Relaxed structures from a DFT study of gaseous Ag(dmae); name: (2-dimethylaminoethoxo)silver

They can include metastable forms and fragments. An ion may have rearranged or come apart. Learned potentials proposed many of the starting structures.

The neutral form of Ag(dmae) (1 Ag, 4 C, 10 H, 1 N and 1 O atoms, singlet), relaxed in ωB97X-D3(BJ):
17
pbc="F F F"
Ag 2.217 -1.086 -0.184
O 1.01 -2.184 1.141
C -0.178 -1.505 1.324
C -0.675 -0.728 0.088
N 0.28 0.285 -0.413
C 0.39 1.418 0.508
C -0.1 0.748 -1.745
H -0.137 -0.795 2.186
H -1.007 -2.208 1.57
H -0.83 -1.452 -0.729
H -1.65 -0.242 0.305
H -0.582 1.936 0.631
H 0.726 1.069 1.494
H 1.125 2.14 0.123
H 0.641 1.472 -2.118
H -1.094 1.238 -1.742
H -0.137 -0.105 -2.439

The cation of Ag(dmae) (1 Ag, 4 C, 10 H, 1 N and 1 O atoms, charge +1, doublet), relaxed in ωB97X-D3(BJ):
17
pbc="F F F"
Ag 2.251 -0.903 -0.417
O 0.972 -2.122 1.221
C -0.247 -1.501 1.325
C -0.696 -0.729 0.084
N 0.303 0.252 -0.392
C 0.39 1.411 0.521
C -0.062 0.718 -1.748
H -0.159 -0.853 2.229
H -1.007 -2.249 1.633
H -0.873 -1.45 -0.729
H -1.659 -0.229 0.295
H -0.586 1.923 0.598
H 0.704 1.093 1.525
H 1.132 2.125 0.137
H 0.689 1.435 -2.105
H -1.048 1.215 -1.739
H -0.103 -0.135 -2.439

The anion of Ag(dmae) (1 Ag, 4 C, 10 H, 1 N and 1 O atoms, charge -1, doublet), relaxed in ωB97X-D3(BJ):
17
pbc="F F F"
Ag -3.344 0.715 -0.786
O -2.008 -0.986 -0.995
C -0.782 -0.779 -1.58
C 0.147 0.224 -0.87
N 0.707 -0.237 0.403
C 1.74 0.663 0.871
C -0.315 -0.417 1.427
H -0.204 -1.734 -1.653
H -0.86 -0.4 -2.633
H 1.003 0.437 -1.538
H -0.412 1.181 -0.732
H 2.179 0.278 1.808
H 2.546 0.743 0.123
H 1.358 1.692 1.074
H -0.771 0.553 1.733
H 0.137 -0.884 2.32
H -1.12 -1.047 1.027
